Relaxed crystal structures

EuZnBiSb (I4/mmm), relaxed in r2SCAN:
{"group": "I4/mmm", "cell": {"a": 4.492, "c": 21.77}, "sites": [["Eu", "4e", 0, 0, 0.1216], ["Zn", "4d", 0, 0.5, 0.25], ["Bi", "4c", 0, 0.5, 0], ["Sb", "4e", 0, 0, 0.3251]]}

Rh2BiSb (P21/m), relaxed in r2SCAN:
{"group": "P2_1/m", "cell": {"a": 6.065, "b": 3.952, "c": 6.559, "beta": 90.21}, "sites": [["Rh", "2e", -0.0006, 0.25, 0.215], ["Rh", "2e", 0.5097, 0.25, 0.3169], ["Sb", "2e", 0.2019, 0.25, 0.5881], ["Bi", "2e", 0.7015, 0.25, 0.9065]]}

Rh4Bi3Sb (Pm), relaxed in r2SCAN:
{"group": "Pm", "cell": {"a": 6.168, "b": 3.979, "c": 6.54, "beta": 90.09}, "sites": [["Rh", "1a", 0.005, 0, 0.21], ["Rh", "1b", -0.0002, 0.5, 0.8041], ["Rh", "1a", 0.4936, 0, 0.3235], ["Rh", "1b", 0.4776, 0.5, 0.6983], ["Sb", "1a", 0.1959, 0, 0.6001], ["Bi", "1b", 0.7935, 0.5, 0.4174], ["Bi", "1a", 0.6991, 0, 0.9137], ["Bi", "1b", 0.2974, 0.5, 0.1025]]}

Rh2BiSb (P21/m), no spin, relaxed in r2SCAN:
{"group": "P2_1/m", "cell": {"a": 5.662, "b": 4.051, "c": 7, "beta": 90.28}, "sites": [["Rh", "2e", -0.0004, 0.25, 0.2542], ["Rh", "2e", 0.5063, 0.25, 0.2805], ["Sb", "2e", 0.2332, 0.25, 0.5841], ["Bi", "2e", 0.7356, 0.25, 0.9152]]}

Rh2BiSb (Pmn21), relaxed in r2SCAN:
{"group": "Pmn2_1", "cell": {"a": 3.918, "b": 6.195, "c": 6.45}, "sites": [["Rh", "2a", 0, 0.7727, 0.197], ["Rh", "2a", 0, 0.2401, 0.3079], ["Sb", "2a", 0, 0.947, 0.5937], ["Bi", "2a", 0, 0.4537, 0.9101]]}

Rh4Bi2SbAs (Pm), relaxed in r2SCAN:
{"group": "Pm", "cell": {"a": 5.695, "b": 3.977, "c": 6.809, "beta": 90.85}, "sites": [["Rh", "1a", 0.005, 0, 0.222], ["Rh", "1b", 0.0164, 0.5, 0.7098], ["Rh", "1a", 0.499, 0, 0.2856], ["Rh", "1b", 0.4935, 0.5, 0.67], ["As", "1a", 0.2223, 0, 0.5549], ["Sb", "1b", 0.7838, 0.5, 0.3803], ["Bi", "1a", 0.7371, 0, 0.8781], ["Bi", "1b", 0.2851, 0.5, 0.0554]]}

Rh3IrBiSb3 (Pm), relaxed in r2SCAN:
{"group": "Pm", "cell": {"a": 6.064, "b": 3.928, "c": 6.455, "beta": 89.67}, "sites": [["Ir", "1a", 0, 0, 0.19], ["Rh", "1b", 0.986, 0.5, 0.8115], ["Rh", "1a", 0.5107, 0, 0.2923], ["Rh", "1b", 0.5068, 0.5, 0.6999], ["Bi", "1a", 0.201, 0, 0.5935], ["Sb", "1b", 0.8033, 0.5, 0.406], ["Sb", "1a", 0.6971, 0, 0.9075], ["Sb", "1b", 0.2968, 0.5, 0.0884]]}

Rh3PtBi2Sb2 (Pm), no spin, relaxed in r2SCAN:
{"group": "Pm", "cell": {"a": 5.618, "b": 4.101, "c": 7.133, "beta": 90.18}, "sites": [["Pt", "1a", 0, 0, 0.215], ["Rh", "1b", 0.0037, 0.5, 0.6849], ["Rh", "1a", 0.505, 0, 0.2226], ["Rh", "1b", 0.4965, 0.5, 0.6786], ["Sb", "1a", 0.2507, 0, 0.5388], ["Sb", "1b", 0.7492, 0.5, 0.3708], ["Bi", "1a", 0.7472, 0, 0.861], ["Bi", "1b", 0.2608, 0.5, 0.0295]]}

Rh4PbBiSb2 (Pm), no spin, relaxed in r2SCAN:
{"group": "Pm", "cell": {"a": 5.786, "b": 4.017, "c": 6.786, "beta": 90.52}, "sites": [["Rh", "1a", 0, 0, 0.214], ["Rh", "1b", -0.0016, 0.5, 0.744], ["Rh", "1a", 0.504, 0, 0.2841], ["Rh", "1b", 0.4896, 0.5, 0.6747], ["Sb", "1a", 0.2084, 0, 0.5681], ["Sb", "1b", 0.7869, 0.5, 0.3907], ["Pb", "1a", 0.7118, 0, 0.8893], ["Bi", "1b", 0.2897, 0.5, 0.0657]]}

Rh4PbBiSb2 (Pm), relaxed in r2SCAN:
{"group": "Pm", "cell": {"a": 5.787, "b": 4.017, "c": 6.783, "beta": 90.51}, "sites": [["Rh", "1a", 0, 0, 0.214], ["Rh", "1b", -0.0016, 0.5, 0.7443], ["Rh", "1a", 0.5041, 0, 0.2844], ["Rh", "1b", 0.4895, 0.5, 0.6748], ["Sb", "1a", 0.2084, 0, 0.5683], ["Sb", "1b", 0.7871, 0.5, 0.3908], ["Pb", "1a", 0.7117, 0, 0.8894], ["Bi", "1b", 0.2898, 0.5, 0.0659]]}
